Relaxed surfaces of ZrPdCu (I4mm)

Miller indices refer to the conventional cell with roughly a = 3.4 Å, c = 8.4 Å. A slab's termination, or an adsorbate's site, needn't be the most stable one. Unless it was free, the lattice is the bulk crystal's, which may come from another functional.

A (110) slab (7 Cu, 7 Pd and 7 Zr atoms), relaxed in r2SCAN:
21
Lattice="4.8306 0 0 -2.4153 4.1912 0 0 0 29.4919" pbc="T T F"
Zr 2.415 4.164 7.471
Cu 2.415 1.375 7.602
Pd 0 2.776 7.673
Zr 2.415 0.022 9.925
Cu 0 1.395 9.908
Pd 2.415 2.838 9.891
Zr 0 0.004 12.338
Cu 2.415 1.42 12.336
Pd 0 2.786 12.327
Zr 2.415 0.011 14.746
Cu 0 1.421 14.746
Pd 2.415 2.798 14.746
Zr 0 0.004 17.154
Cu 2.415 1.42 17.156
Pd 0 2.786 17.165
Zr 2.415 0.022 19.567
Cu 0 1.395 19.584
Pd 2.415 2.838 19.601
Pd 0 2.776 21.819
Cu 2.415 1.375 21.89
Zr 2.415 4.164 22.021

A (001) slab (4 Cu, 4 Pd and 4 Zr atoms), relaxed in r2SCAN with the first 4 atoms held:
12
Lattice="3.4158 0 0 0 3.4158 0 0 0 30.3868" pbc="T T F"
Zr 0 0 13.095
Cu 1.708 1.708 14.504
Pd 0 0 15.882
Zr 1.708 1.708 17.286
Pd 0 0 7.593
Zr 1.708 1.708 8.891
Cu 0 0 10.327
Pd 1.708 1.708 11.669
Cu 0 0 18.72
Pd 1.708 1.708 20.043
Zr 0 0 21.496
Cu 1.708 1.708 22.849

A (112) slab (7 Cu, 7 Pd and 7 Zr atoms), relaxed in r2SCAN with the first 7 atoms held:
21
Lattice="4.8306 0 0 0 4.8373 0 0 0 28.9608" pbc="T T F"
Zr 2.415 1.221 12.386
Cu 0 2.442 13.09
Pd 2.415 3.636 13.778
Zr 0 0.015 14.479
Cu 2.415 1.236 15.183
Pd 0 2.43 15.871
Zr 2.415 3.646 16.572
Pd 0 2.366 7.744
Zr 2.415 3.625 8.224
Cu 0 4.826 8.879
Pd 2.415 1.192 9.565
Zr 0 2.44 10.296
Cu 2.415 3.659 10.95
Pd 0 0.024 11.69
Cu 0 0.063 17.24
Pd 2.415 1.157 18.072
Zr 0 2.483 18.638
Cu 2.415 3.587 19.527
Pd 0 0.115 19.981
Zr 2.415 1.176 20.732
Cu 0 2.655 21.163
